Relaxed structures from a DFT study of HCl adsorbed on α-cristobalite SiO2(101) with 2.4 OSiMe3 and 2.4 OH per nm²

They can include metastable forms and reference structures, such as a clean host or a free molecule. Learned potentials proposed many of the starting structures, and made any amorphous part.

A slab (C12ClH49O64Si36), relaxed in r2SCAN+rVV10 with the first 40 atoms held:
162
Lattice="12.8567 0 0 -2.0524 12.6918 0 0 0 29" pbc="T T F"
H 7.08 2.814 5
H 3.353 5.987 5
H -0.375 9.16 5
H 8.755 12.333 5
H 1.73 0.184 5.474
H 10.859 3.357 5.474
H 7.132 6.53 5.474
H 3.405 9.703 5.474
O 5.86 1.102 6.332
O 2.133 4.275 6.332
O 11.262 7.448 6.332
O 7.535 10.621 6.332
Si 6.589 2.542 6.355
Si 2.862 5.715 6.355
Si -0.866 8.888 6.355
Si 8.264 12.061 6.355
Si 2.254 0.294 6.843
O 9.267 0.518 6.773
Si 11.383 3.467 6.843
O 5.539 3.691 6.773
Si 7.656 6.64 6.843
O 1.812 6.864 6.773
Si 3.929 9.813 6.843
O 10.941 10.037 6.773
O 0 2.816 6.898
O 9.129 5.989 6.898
O 5.402 9.162 6.898
O 1.675 12.335 6.898
Si 5.232 0.017 7.345
O 2.383 1.84 7.29
Si 1.505 3.19 7.345
O 11.512 5.013 7.29
Si 10.634 6.363 7.345
O 7.785 8.186 7.29
Si 6.907 9.536 7.345
O 4.058 11.358 7.29
O 7.806 2.577 7.414
O 4.078 5.75 7.414
O 0.351 8.923 7.414
O 9.48 12.096 7.414
Si 9.105 1.72 7.839
Si 5.375 4.892 7.845
Si 1.648 8.07 7.835
O 10.408 2.675 7.867
O 6.683 5.842 7.866
O 2.958 9.015 7.865
Si 10.778 11.234 7.853
O -0.775 12.19 7.865
O 5.287 0.638 8.836
O 10.685 7.003 8.826
O 6.959 10.153 8.842
O 1.493 3.792 8.859
O 8.904 1.118 9.318
O 5.167 4.3 9.332
O 1.416 7.489 9.316
O 10.583 10.625 9.336
O 9.627 5.079 10.23
O 5.903 8.214 10.238
O 2.095 11.413 10.202
Si 4.829 0.184 10.316
Si 10.267 6.566 10.318
Si 6.52 9.704 10.329
O 0.46 1.907 10.351
Si 1.11 3.384 10.383
O 3.64 6.947 10.615
O 11.088 0.58 10.741
O 7.367 3.797 10.708
Si 2.148 7.539 10.749
Si 9.586 1.151 10.779
Si 5.846 4.335 10.796
O -0.11 10.068 10.775
Si -1.611 10.663 10.813
O 3.729 1.218 10.883
O 9.145 7.573 10.892
O 5.395 10.714 10.894
O 0.033 4.404 11.037
Si 8.863 4.07 11.23
Si 5.097 7.238 11.248
O 6.089 0.201 11.324
Si 12.563 0.873 11.347
O 9.647 2.671 11.349
O 2.428 3.442 11.316
O 11.542 6.617 11.297
O 2.232 9.044 11.346
O 7.769 9.757 11.347
Si 1.388 10.424 11.277
O 5.892 5.839 11.395
O -1.515 12.179 11.361
O 8.694 0.234 11.75
Si 3.64 2.513 11.847
O 5.011 3.373 11.777
O 1.303 6.615 11.75
O 10.345 9.762 11.807
Si 5.3 12.026 11.84
Si -0.068 5.774 11.895
Si 9.006 8.859 11.873
O 5.003 7.865 12.738
O 8.884 4.679 12.753
O 1.433 11.072 12.764
O 12.544 1.393 12.873
H 8.566 5.573 12.919
H 4.629 8.745 12.851
H 1.049 11.945 12.895
H 11.932 2.068 13.193
H 0.083 8.628 13.276
O 3.4 2.007 13.352
O 8.742 8.314 13.354
O 5.129 11.573 13.371
O -0.28 5.546 13.473
H 7.695 1.951 13.724
H 9.792 3.828 13.944
H 11.308 8.351 13.869
H 5.982 1.611 13.992
C -0.496 8.316 14.147
H 4.078 4.94 14.182
H 2.467 6.897 14.177
C 6.979 1.52 14.429
H 1.022 3.739 14.379
H 7.808 12.613 14.448
H 6.323 9.682 14.511
H 5.385 3.881 14.711
Si 0.052 6.631 14.71
Cl 10.473 3.06 14.766
H 7.398 5.869 14.843
Si 5.367 12.437 14.784
Si 3.236 2.693 14.864
C 4.357 4.184 14.92
Si 8.264 8.187 14.937
H -0.326 9.067 14.924
H 5.803 8.081 15.021
H 0.868 2.153 15.125
C 1.444 3.081 15.139
H 9.146 5.843 15.145
C 1.875 6.702 15.073
C 6.549 8.858 15.188
H 7.016 2.129 15.336
C 7.159 12.352 15.288
C 8.219 6.373 15.364
H 2.241 5.785 15.531
H 9.685 10.104 15.602
H 7.45 11.37 15.657
H 3.224 11.613 15.681
H 2.062 7.521 15.775
H 4.34 4.662 15.903
H 3.23 0.485 15.971
C 9.481 9.108 16.004
C 4.255 11.633 16.038
H 9.406 0.388 16.08
H 4.818 1.241 16.129
C 3.748 1.434 16.131
H 1.299 3.551 16.116
H 10.935 6.084 16.143
H 10.433 8.585 16.092
C -0.837 6.06 16.239
H 6.446 9.221 16.213
H 4.567 10.601 16.208
H 8.026 6.255 16.434
H -0.556 5.036 16.491
H 9.074 9.232 17.01
H 4.272 12.153 16.999
H 3.474 1.789 17.129
H -0.562 6.703 17.08

A slab (C12ClH49O64Si36), relaxed in r2SCAN+rVV10 with the first 40 atoms held:
162
Lattice="12.8567 0 0 -2.0524 12.6918 0 0 0 29" pbc="T T F"
H 7.08 2.814 5
H 3.353 5.987 5
H -0.375 9.16 5
H 8.755 12.333 5
H 1.73 0.184 5.474
H 10.859 3.357 5.474
H 7.132 6.53 5.474
H 3.405 9.703 5.474
O 5.86 1.102 6.332
O 2.133 4.275 6.332
O 11.262 7.448 6.332
O 7.535 10.621 6.332
Si 6.589 2.542 6.355
Si 2.862 5.715 6.355
Si -0.866 8.888 6.355
Si 8.264 12.061 6.355
Si 2.254 0.294 6.843
O 9.267 0.518 6.773
Si 11.383 3.467 6.843
O 5.539 3.691 6.773
Si 7.656 6.64 6.843
O 1.812 6.864 6.773
Si 3.929 9.813 6.843
O 10.941 10.037 6.773
O 0 2.816 6.898
O 9.129 5.989 6.898
O 5.402 9.162 6.898
O 1.675 12.335 6.898
Si 5.232 0.017 7.345
O 2.383 1.84 7.29
Si 1.505 3.19 7.345
O 11.512 5.013 7.29
Si 10.634 6.363 7.345
O 7.785 8.186 7.29
Si 6.907 9.536 7.345
O 4.058 11.358 7.29
O 7.806 2.577 7.414
O 4.078 5.75 7.414
O 0.351 8.923 7.414
O 9.48 12.096 7.414
Si 9.104 1.723 7.835
Si 5.377 4.892 7.847
Si 1.649 8.068 7.837
O 10.411 2.671 7.867
O 6.682 5.845 7.865
O 2.956 9.016 7.865
Si 10.779 11.233 7.851
O -0.777 12.194 7.867
O 5.263 0.626 8.841
O 1.516 3.812 8.847
O 10.678 7.004 8.827
O 6.942 10.158 8.843
O 8.892 1.126 9.313
O 5.183 4.296 9.333
O 1.43 7.468 9.313
O 10.597 10.616 9.333
O 9.603 5.091 10.232
O 5.846 8.252 10.248
Si 4.814 0.214 10.339
O 0.465 1.938 10.324
Si 10.242 6.575 10.319
Si 6.492 9.731 10.335
O 2.082 11.441 10.28
Si 1.12 3.417 10.364
O 11.089 0.591 10.693
O 7.376 3.771 10.733
O 3.634 6.906 10.662
Si 9.589 1.181 10.763
Si 5.869 4.342 10.797
Si 2.15 7.531 10.754
O -0.115 10.066 10.827
Si -1.617 10.654 10.818
O 3.731 1.276 10.883
O 9.13 7.599 10.882
O 5.388 10.759 10.913
O 0.021 4.427 10.989
O 6.097 0.261 11.317
Si 12.565 0.878 11.27
O 9.689 2.691 11.334
O 2.409 3.475 11.329
Si 8.87 4.084 11.268
O 11.521 6.635 11.297
Si 5.099 7.235 11.261
O 2.261 9.046 11.306
O 7.744 9.77 11.35
Si 1.39 10.413 11.326
O -1.528 12.188 11.339
O 5.94 5.86 11.365
O 8.71 0.268 11.746
O 4.997 3.43 11.794
O 1.273 6.644 11.766
O 10.319 9.782 11.811
Si 5.3 12.083 11.843
Si 3.636 2.558 11.861
Si -0.089 5.783 11.872
Si 8.982 8.873 11.875
O 12.526 1.394 12.827
O 8.9 4.684 12.773
O 5.031 7.835 12.766
O 1.454 10.995 12.831
H 8.455 5.519 12.943
H 4.641 8.706 12.896
H 12.214 2.279 13.041
H 0.702 11.456 13.223
O 3.38 2.081 13.371
O -0.301 5.46 13.434
O 8.72 8.34 13.36
H 0 8.564 13.411
O 5.131 11.684 13.389
H 7.662 2.119 13.635
H 5.969 1.731 13.95
H 11.178 8.261 13.855
H 0.361 0.235 13.956
H 3.942 5.047 14.149
C -0.652 8.205 14.211
H 9.865 0.286 14.294
H 6.38 9.868 14.349
C 6.977 1.676 14.363
H 0.965 3.71 14.425
H 2.287 6.924 14.423
H 6.938 6.036 14.496
H 5.308 4.055 14.657
Si -0.128 6.501 14.737
Cl -1.167 11.959 14.672
Si 5.419 12.612 14.751
Si 3.23 2.769 14.878
C 4.273 4.315 14.89
Si 8.116 8.166 14.895
H -0.548 8.908 15.042
H 8.575 5.688 15.093
H 5.676 8.448 15.116
C 6.535 9.119 15.126
H 0.888 2.136 15.245
C 1.424 3.087 15.193
C 7.727 6.367 15.18
C 7.242 12.614 15.152
H 7.015 2.303 15.258
C 1.652 6.634 15.264
H 7.634 11.635 15.426
H 2.051 5.717 15.691
H 10.633 5.739 15.812
H 3.341 11.803 15.782
H 4.262 4.805 15.866
H 9.689 9.815 15.854
H 3.345 0.593 16.03
H 9.488 0.603 15.987
H 1.735 7.42 16.021
C 11.686 5.776 16.095
H 10.276 8.178 16.145
C 9.381 8.797 16.105
H 6.555 9.633 16.088
C 4.386 11.853 16.096
H 4.897 1.431 16.151
C 3.818 1.567 16.164
H 1.288 3.585 16.157
H 7.323 6.257 16.191
H 12.006 4.755 16.311
H 4.716 10.836 16.31
H 11.768 6.356 17.017
H 4.433 12.428 17.024
H 8.943 8.817 17.108
H 3.539 1.934 17.156

A slab (C12ClH49O64Si36), relaxed in r2SCAN+rVV10 with the first 40 atoms held:
162
Lattice="12.8567 0 0 -2.0524 12.6918 0 0 0 29" pbc="T T F"
H 7.08 2.814 5
H 3.353 5.987 5
H -0.375 9.16 5
H 8.755 12.333 5
H 1.73 0.184 5.474
H 10.859 3.357 5.474
H 7.132 6.53 5.474
H 3.405 9.703 5.474
O 5.86 1.102 6.332
O 2.133 4.275 6.332
O 11.262 7.448 6.332
O 7.535 10.621 6.332
Si 6.589 2.542 6.355
Si 2.862 5.715 6.355
Si -0.866 8.888 6.355
Si 8.264 12.061 6.355
Si 2.254 0.294 6.843
O 9.267 0.518 6.773
Si 11.383 3.467 6.843
O 5.539 3.691 6.773
Si 7.656 6.64 6.843
O 1.812 6.864 6.773
Si 3.929 9.813 6.843
O 10.941 10.037 6.773
O 0 2.816 6.898
O 9.129 5.989 6.898
O 5.402 9.162 6.898
O 1.675 12.335 6.898
Si 5.232 0.017 7.345
O 2.383 1.84 7.29
Si 1.505 3.19 7.345
O 11.512 5.013 7.29
Si 10.634 6.363 7.345
O 7.785 8.186 7.29
Si 6.907 9.536 7.345
O 4.058 11.358 7.29
O 7.806 2.577 7.414
O 4.078 5.75 7.414
O 0.351 8.923 7.414
O 9.48 12.096 7.414
Si 9.104 1.724 7.83
Si 1.649 8.067 7.839
O 10.412 2.671 7.866
Si 5.375 4.889 7.851
O 6.68 5.844 7.866
O 2.954 9.019 7.867
Si 10.776 11.236 7.853
O -0.772 12.186 7.866
O 5.303 0.637 8.832
O 1.554 3.809 8.841
O 10.678 7 8.831
O 6.902 10.134 8.859
O 8.873 1.126 9.301
O 5.174 4.286 9.336
O 1.437 7.475 9.322
O 10.567 10.656 9.347
O 0.432 1.912 10.241
O 9.477 5.126 10.177
O 2.051 11.471 10.235
Si 4.801 0.242 10.308
Si 1.079 3.391 10.326
Si 10.18 6.579 10.308
O 5.773 8.29 10.333
Si 6.45 9.757 10.371
O 11.057 0.584 10.683
Si 9.574 1.208 10.746
O 3.701 1.318 10.783
O 7.316 3.736 10.807
Si 5.821 4.344 10.818
O 3.577 6.928 10.791
Si 2.084 7.53 10.797
O -0.158 10.123 10.81
Si -1.665 10.708 10.839
O -0.038 4.428 10.859
O 9.099 7.646 10.851
O 5.373 10.818 10.951
Si 12.523 0.926 11.275
O 9.695 2.734 11.275
Si 8.83 4.099 11.252
O 5.92 5.87 11.346
O 11.423 6.574 11.336
Si 5.064 7.243 11.346
O 2.164 9.058 11.345
Si 1.35 10.446 11.266
O 6.021 0.272 11.358
O 2.313 3.446 11.366
O 7.716 9.797 11.373
O -1.575 12.226 11.399
O 8.66 0.348 11.739
Si 3.572 2.545 11.833
O 4.902 3.466 11.816
Si -0.159 5.715 11.834
O 1.166 6.64 11.769
O 10.297 9.805 11.828
Si 8.959 8.893 11.878
Si 5.269 12.146 11.876
O 8.937 4.716 12.746
O 12.46 1.578 12.757
O 1.421 11.069 12.784
H 12.145 2.482 12.856
O 5.079 7.768 12.872
H 1.2 11.996 12.936
H 8.411 5.491 12.962
H 4.42 8.385 13.219
O 3.339 1.903 13.281
O -0.331 5.224 13.355
O 8.723 8.344 13.362
O 5.132 11.851 13.451
H 8.227 2.291 13.653
H 0.13 8.28 13.673
H 6.529 2 14.027
H 11.266 8.009 13.971
H 2.285 10.19 13.958
H 7.975 11.563 14.058
H 10.279 0.608 14.159
H 6.703 6.117 14.194
H 6.222 9.707 14.233
C 7.551 1.852 14.388
C -0.592 7.882 14.391
H 2.271 6.24 14.586
C 7.718 12.456 14.632
Si 7.917 0.044 14.678
H 0.969 3.196 14.704
Si -0.186 6.104 14.772
Cl 2.914 9.352 14.758
Si 3.115 1.985 14.924
Si 8.038 8.11 14.856
H 0.698 1.491 15.033
H 8.211 5.603 14.998
C 7.42 6.355 14.986
H 4.083 4.256 15.083
C 6.627 9.283 15.15
H 2.458 12.635 15.158
C 1.328 2.345 15.285
H 7.665 2.426 15.312
H -0.521 8.499 15.29
H 0.738 12.25 15.29
C 1.568 6.003 15.389
H 5.278 3.043 15.537
C 3.556 0.291 15.56
C 4.223 3.311 15.614
H 10.473 5.31 15.578
H 8.136 12.338 15.634
H 5.808 8.761 15.652
H 1.815 5.02 15.786
H 6.94 10.103 15.796
H 6.878 6.256 15.931
C 11.494 5.297 15.965
H 9.78 9.417 16.023
H 11.778 4.251 16.11
H 1.726 6.738 16.183
H 10.133 7.691 16.156
C 9.332 8.428 16.156
H 1.191 2.575 16.346
H 4.768 11.162 16.262
C 5.103 12.199 16.293
H 6.295 0.129 16.547
H 3.636 0.278 16.65
H 4 3.491 16.669
H 11.498 5.783 16.943
H 8.858 8.409 17.142
H 5.828 12.298 17.105

A slab (C12ClH49O64Si36), relaxed in r2SCAN+rVV10 with the first 40 atoms held:
162
Lattice="12.8567 0 0 -2.0524 12.6918 0 0 0 29" pbc="T T F"
H 7.08 2.814 5
H 3.353 5.987 5
H -0.375 9.16 5
H 8.755 12.333 5
H 1.73 0.184 5.474
H 10.859 3.357 5.474
H 7.132 6.53 5.474
H 3.405 9.703 5.474
O 5.86 1.102 6.332
O 2.133 4.275 6.332
O 11.262 7.448 6.332
O 7.535 10.621 6.332
Si 6.589 2.542 6.355
Si 2.862 5.715 6.355
Si -0.866 8.888 6.355
Si 8.264 12.061 6.355
Si 2.254 0.294 6.843
O 9.267 0.518 6.773
Si 11.383 3.467 6.843
O 5.539 3.691 6.773
Si 7.656 6.64 6.843
O 1.812 6.864 6.773
Si 3.929 9.813 6.843
O 10.941 10.037 6.773
O 0 2.816 6.898
O 9.129 5.989 6.898
O 5.402 9.162 6.898
O 1.675 12.335 6.898
Si 5.232 0.017 7.345
O 2.383 1.84 7.29
Si 1.505 3.19 7.345
O 11.512 5.013 7.29
Si 10.634 6.363 7.345
O 7.785 8.186 7.29
Si 6.907 9.536 7.345
O 4.058 11.358 7.29
O 7.806 2.577 7.414
O 4.078 5.75 7.414
O 0.351 8.923 7.414
O 9.48 12.096 7.414
Si 9.104 1.724 7.832
Si 5.376 4.89 7.848
Si 1.649 8.067 7.84
O 10.411 2.671 7.866
O 6.68 5.845 7.866
O 2.955 9.018 7.867
Si 10.777 11.236 7.852
O -0.772 12.187 7.866
O 5.293 0.643 8.83
O 1.547 3.807 8.843
O 10.686 6.995 8.831
O 6.91 10.133 8.859
O 8.873 1.129 9.305
O 5.177 4.288 9.333
O 1.431 7.481 9.325
O 10.572 10.649 9.344
O 9.509 5.117 10.203
O 2.066 11.456 10.225
Si 4.808 0.23 10.307
O 0.431 1.918 10.255
Si 1.087 3.393 10.335
Si 10.199 6.577 10.312
O 5.793 8.275 10.325
Si 6.462 9.745 10.368
O 11.061 0.579 10.675
Si 9.577 1.2 10.75
O 3.698 1.282 10.816
O 7.331 3.744 10.792
Si 5.831 4.34 10.811
O 3.583 6.928 10.764
Si 2.092 7.535 10.795
O 9.111 7.642 10.84
O -0.148 10.118 10.807
Si -1.656 10.703 10.833
O -0.016 4.435 10.889
O 5.38 10.8 10.948
O 6.041 0.265 11.34
Si 12.524 0.917 11.277
O 9.695 2.721 11.294
Si 8.84 4.092 11.265
O 11.446 6.591 11.334
Si 5.065 7.239 11.335
Si 1.359 10.445 11.266
O 2.334 3.438 11.361
O 5.915 5.861 11.355
O 2.177 9.059 11.351
O 7.725 9.787 11.373
O -1.565 12.222 11.387
O 8.669 0.331 11.743
Si 3.587 2.532 11.838
O 4.924 3.441 11.798
O 1.188 6.649 11.782
O 10.306 9.802 11.823
Si -0.142 5.731 11.851
Si 8.972 8.886 11.87
Si 5.277 12.129 11.869
O 12.454 1.546 12.768
O 8.917 4.696 12.767
O 1.425 11.083 12.779
H 12.092 2.43 12.881
O 5.059 7.777 12.856
H 1.181 12.006 12.922
H 8.402 5.483 12.972
H 4.388 8.385 13.196
O 3.362 1.929 13.311
O 8.749 8.318 13.35
O -0.329 5.266 13.377
O 5.12 11.822 13.439
H 7.607 2.293 13.508
H 0.007 8.291 13.667
H 11.127 8.054 13.898
H 5.995 1.826 14.04
H 2.291 10.191 13.952
H 6.622 6.191 14.105
H 6.204 9.698 14.131
H 7.956 12.037 14.21
H 9.934 1.096 14.306
C 7.048 1.837 14.328
H 3.686 4.843 14.29
C -0.753 7.921 14.361
H 0.838 3.368 14.512
Si 7.686 0.121 14.691
C 9.558 0.176 14.757
H 5.116 3.948 14.801
Si -0.365 6.153 14.796
Si 8.012 8.127 14.826
Cl 2.901 9.347 14.758
Si 3.132 2.492 14.868
C 7.295 6.409 14.939
H 2.077 6.475 14.935
H 0.821 1.678 15.008
C 4.055 4.103 15.006
H 8.047 5.622 15.017
C 6.699 9.409 15.056
H 7.159 2.493 15.196
C 1.308 2.64 15.175
H -0.708 8.556 15.249
H 10.251 5.277 15.376
H 7.138 10.304 15.498
C 1.298 6.147 15.625
H 5.927 9.046 15.739
H 9.924 0.136 15.786
H 3.45 0.214 15.786
H 6.685 6.353 15.846
C 11.233 5.277 15.851
C 3.817 1.215 16.031
H 4.904 1.188 16.022
H 11.541 4.234 15.967
H 3.963 4.541 16.003
H 1.577 5.174 16.024
H 9.752 9.359 16.07
H 1.116 2.942 16.208
H 10.044 7.622 16.201
C 9.269 8.385 16.174
H 3.872 11.869 16.162
C 4.918 12.153 16.277
H 1.283 6.862 16.453
H 5.457 11.275 16.631
H 11.141 5.709 16.849
H 7.03 0.226 17.056
H 3.499 1.434 17.054
H 8.753 8.374 17.139

A slab (C12H48O64Si36), relaxed in r2SCAN+rVV10 with the first 40 atoms held:
160
Lattice="12.8567 0 0 -2.0524 12.6918 0 0 0 29" pbc="T T F"
H 7.08 2.814 5
H 3.353 5.987 5
H -0.375 9.16 5
H 8.755 12.333 5
H 1.73 0.184 5.474
H 10.859 3.357 5.474
H 7.132 6.53 5.474
H 3.405 9.703 5.474
O 5.86 1.102 6.332
O 2.133 4.275 6.332
O 11.262 7.448 6.332
O 7.535 10.621 6.332
Si 6.589 2.542 6.355
Si 2.862 5.715 6.355
Si -0.866 8.888 6.355
Si 8.264 12.061 6.355
Si 2.254 0.294 6.843
O 9.267 0.518 6.773
Si 11.383 3.467 6.843
O 5.539 3.691 6.773
Si 7.656 6.64 6.843
O 1.812 6.864 6.773
Si 3.929 9.813 6.843
O 10.941 10.037 6.773
O 0 2.816 6.898
O 9.129 5.989 6.898
O 5.402 9.162 6.898
O 1.675 12.335 6.898
Si 5.232 0.017 7.345
O 2.383 1.84 7.29
Si 1.505 3.19 7.345
O 11.512 5.013 7.29
Si 10.634 6.363 7.345
O 7.785 8.186 7.29
Si 6.907 9.536 7.345
O 4.058 11.358 7.29
O 7.806 2.577 7.414
O 4.078 5.75 7.414
O 0.351 8.923 7.414
O 9.48 12.096 7.414
Si 9.104 1.724 7.83
Si 1.648 8.069 7.839
O 10.411 2.671 7.866
Si 5.376 4.89 7.851
O 6.681 5.844 7.866
O 2.957 9.016 7.866
Si 10.778 11.235 7.855
O -0.774 12.189 7.865
O 5.292 0.626 8.838
O 1.531 3.809 8.844
O 10.678 6.997 8.831
O 6.921 10.15 8.85
O 8.872 1.126 9.303
O 5.181 4.294 9.34
O 1.424 7.484 9.321
O 10.584 10.643 9.346
O 9.55 5.088 10.2
Si 4.824 0.207 10.323
O 0.471 1.893 10.271
Si 1.101 3.379 10.341
Si 10.218 6.558 10.314
O 5.83 8.252 10.271
Si 6.483 9.728 10.349
O 2.089 11.433 10.255
O 11.081 0.579 10.649
Si 9.589 1.179 10.741
O 3.606 6.926 10.699
O 3.729 1.272 10.838
O 7.345 3.755 10.78
Si 5.841 4.336 10.817
Si 2.111 7.527 10.778
O -0.126 10.101 10.809
Si -1.633 10.678 10.835
O -0.014 4.391 10.931
O 9.118 7.595 10.876
O 5.383 10.749 10.959
O 6.076 0.245 11.341
Si 12.539 0.896 11.276
O 9.686 2.692 11.311
O 2.37 3.447 11.335
Si 8.856 4.077 11.261
O 11.482 6.583 11.314
Si 5.079 7.236 11.284
Si 1.376 10.43 11.313
O 5.91 5.855 11.379
O 2.195 9.035 11.367
O 7.745 9.767 11.353
O -1.565 12.195 11.402
O 8.705 0.273 11.725
Si 3.604 2.534 11.843
O 4.95 3.432 11.813
O 1.231 6.607 11.757
O 10.324 9.766 11.816
Si -0.118 5.721 11.851
Si 8.982 8.865 11.874
Si 5.301 12.093 11.864
O 12.44 1.521 12.769
O 8.935 4.69 12.76
O 5.031 7.829 12.794
O 1.427 11.049 12.813
H 12.084 2.408 12.873
H 8.467 5.509 12.944
H 4.625 8.69 12.932
H 1.124 11.952 12.95
O 3.339 1.962 13.313
O -0.311 5.325 13.398
O 8.722 8.332 13.361
O 5.164 11.76 13.433
H 7.86 2.193 13.562
H 0.124 8.431 13.561
H 11.273 8.136 13.897
H 10.106 0.365 14.01
H 6.208 1.837 14.061
H 6.36 9.85 14.237
H 6.801 6.06 14.32
C -0.577 8.041 14.305
C 7.255 1.766 14.364
H 2.313 6.506 14.48
H 0.959 3.419 14.605
Si 7.752 0.005 14.717
Si -0.132 6.289 14.753
Si 3.08 2.18 14.936
H 4.064 4.45 14.924
Si 8.049 8.13 14.863
C 7.555 12.616 14.875
H 0.654 1.736 15.02
H 7.927 11.598 14.996
H 8.364 5.633 15.054
C 7.542 6.349 15.072
C 6.536 9.193 15.088
H 7.399 2.398 15.244
C 1.293 2.593 15.236
H 5.648 8.572 15.213
H -0.507 8.694 15.179
C 1.645 6.267 15.311
H 4.455 0.171 15.372
H 0.684 12.483 15.448
H 5.24 3.275 15.502
C 4.187 3.554 15.537
C 3.487 0.54 15.714
H 1.944 5.304 15.722
H 10.571 5.537 15.704
H 9.918 0.494 15.758
C 11.61 5.542 16.04
H 7.048 6.248 16.044
H 9.677 9.63 15.963
H 6.636 9.818 15.977
H 4.18 11.236 16.032
H 1.801 7.023 16.086
H 10.187 7.95 16.134
C 9.322 8.611 16.134
H 11.901 4.506 16.228
H 1.142 2.881 16.28
C 4.874 12.046 16.265
H 3.944 3.825 16.568
H 6.363 0.138 16.774
H 3.518 0.601 16.804
H 11.66 6.083 16.988
H 5.609 11.659 16.973
H 8.873 8.578 17.13
